Relaxed structures from a DFT study of CH2NH2 adsorbed on Al-terminated Al3Ta(110)

They can include metastable forms and reference structures, such as a clean host or a free molecule. Learned potentials proposed many of the starting structures, and made any amorphous part.

A slab (Al66CH4NTa18), relaxed in rev-vdW-DF2 with the first 48 atoms held:
90
Lattice="10.8783 0 0 -2.7196 12.8247 0 0 0 25" pbc="T T F"
Al 1.36 2.138 6
Al 4.079 2.138 6
Al 6.799 2.138 6
Al 9.518 2.138 6
Al -1.36 6.412 6
Al 1.36 6.412 6
Al 4.079 6.412 6
Al 6.799 6.412 6
Al -1.36 10.687 6
Al 1.36 10.687 6
Al 4.079 10.687 6
Al 6.799 10.687 6
Al 0 0 7.36
Ta 2.72 0 7.36
Al 5.439 0 7.36
Ta 8.159 0 7.36
Ta 0 4.275 7.36
Al 2.72 4.275 7.36
Ta 5.439 4.275 7.36
Al 8.159 4.275 7.36
Al 0 8.55 7.36
Ta 2.72 8.55 7.36
Al 5.439 8.55 7.36
Ta 8.159 8.55 7.36
Al 1.36 2.138 8.72
Al 4.079 2.138 8.72
Al 6.799 2.138 8.72
Al 9.518 2.138 8.72
Al -1.36 6.412 8.72
Al 1.36 6.412 8.72
Al 4.079 6.412 8.72
Al 6.799 6.412 8.72
Al -1.36 10.687 8.72
Al 1.36 10.687 8.72
Al 4.079 10.687 8.72
Al 6.799 10.687 8.72
Ta 0 0 10.079
Al 2.72 0 10.079
Ta 5.439 0 10.079
Al 8.159 0 10.079
Al 0 4.275 10.079
Ta 2.72 4.275 10.079
Al 5.439 4.275 10.079
Ta 8.159 4.275 10.079
Ta 0 8.55 10.079
Al 2.72 8.55 10.079
Ta 5.439 8.55 10.079
Al 8.159 8.55 10.079
Al 1.359 2.133 11.41
Al 4.077 2.143 11.414
Al 6.801 2.144 11.413
Al 9.517 2.135 11.412
Al -1.362 6.417 11.403
Al 1.362 6.414 11.405
Al 4.081 6.409 11.417
Al -1.356 10.691 11.412
Al 1.361 10.691 11.41
Al 4.083 10.683 11.416
Al 6.801 10.684 11.412
Al 6.797 6.414 11.458
Ta 2.72 0.002 12.788
Ta -0.006 4.268 12.782
Ta 5.432 4.288 12.76
Ta 2.719 8.541 12.788
Ta 8.177 8.552 12.77
Ta 5.442 12.817 12.798
Al 5.44 0.003 13.009
Al 2.718 4.289 13.002
Al 8.146 4.307 13.024
Al 5.45 8.49 12.984
Al 0.006 8.558 12.986
Al -2.718 12.82 13.001
Al 1.364 2.14 14.047
Al 9.51 2.139 14.044
Al 4.088 2.157 14.047
Al 6.786 2.155 14.047
Al -1.344 6.435 14.031
Al 1.336 6.425 14.03
Al -1.355 10.681 14.045
Al 1.366 10.681 14.047
Al 6.804 10.668 14.046
Al 4.04 6.391 14.144
Al 4.081 10.673 14.051
Al 6.842 6.42 14.244
N 4.619 6.252 16.088
C 6.061 6.712 16.118
H 4.587 5.242 16.277
H 6.051 7.797 16.303
H 4.043 6.712 16.804
H 6.597 6.231 16.952

A slab (Al66CH4NTa18), relaxed in rev-vdW-DF2 with the first 48 atoms held:
90
Lattice="10.8783 0 0 -2.7196 12.8247 0 0 0 25" pbc="T T F"
Al 1.36 2.138 6
Al 4.079 2.138 6
Al 6.799 2.138 6
Al 9.518 2.138 6
Al -1.36 6.412 6
Al 1.36 6.412 6
Al 4.079 6.412 6
Al 6.799 6.412 6
Al -1.36 10.687 6
Al 1.36 10.687 6
Al 4.079 10.687 6
Al 6.799 10.687 6
Al 0 0 7.36
Ta 2.72 0 7.36
Al 5.439 0 7.36
Ta 8.159 0 7.36
Ta 0 4.275 7.36
Al 2.72 4.275 7.36
Ta 5.439 4.275 7.36
Al 8.159 4.275 7.36
Al 0 8.55 7.36
Ta 2.72 8.55 7.36
Al 5.439 8.55 7.36
Ta 8.159 8.55 7.36
Al 1.36 2.138 8.72
Al 4.079 2.138 8.72
Al 6.799 2.138 8.72
Al 9.518 2.138 8.72
Al -1.36 6.412 8.72
Al 1.36 6.412 8.72
Al 4.079 6.412 8.72
Al 6.799 6.412 8.72
Al -1.36 10.687 8.72
Al 1.36 10.687 8.72
Al 4.079 10.687 8.72
Al 6.799 10.687 8.72
Ta 0 0 10.079
Al 2.72 0 10.079
Ta 5.439 0 10.079
Al 8.159 0 10.079
Al 0 4.275 10.079
Ta 2.72 4.275 10.079
Al 5.439 4.275 10.079
Ta 8.159 4.275 10.079
Ta 0 8.55 10.079
Al 2.72 8.55 10.079
Ta 5.439 8.55 10.079
Al 8.159 8.55 10.079
Al 1.358 2.142 11.41
Al 4.079 2.134 11.414
Al 6.797 2.133 11.415
Al 9.519 2.141 11.411
Al -1.359 6.412 11.41
Al 1.358 6.42 11.414
Al 4.082 6.416 11.415
Al 6.799 6.407 11.412
Al -1.358 10.692 11.404
Al 4.078 10.685 11.421
Al 6.797 10.689 11.404
Al 1.36 10.686 11.455
Ta 2.702 0.003 12.773
Ta -0.002 4.28 12.789
Ta 5.441 4.265 12.796
Ta 8.159 8.543 12.782
Ta 2.731 8.563 12.761
Ta 5.442 12.817 12.781
Al 10.874 0.009 12.986
Al 2.719 4.279 13.009
Al 8.159 4.27 13.001
Al 0.013 8.587 13.02
Al 5.441 8.557 13.009
Al 2.709 12.761 12.98
Al 1.36 2.132 14.045
Al 4.072 2.118 14.049
Al 6.795 2.123 14.05
Al 9.518 2.133 14.046
Al -1.35 6.418 14.044
Al 1.374 6.436 14.047
Al 6.796 6.41 14.047
Al -1.38 10.709 14.031
Al 6.814 10.701 14.03
Al 4.069 6.429 14.05
Al 4.106 10.655 14.146
Al 1.31 10.695 14.248
N 3.533 11.013 16.069
C 2.045 10.724 16.159
H 3.694 12.021 16.187
H 1.937 9.706 16.565
H 4.068 10.55 16.812
H 1.575 11.428 16.863
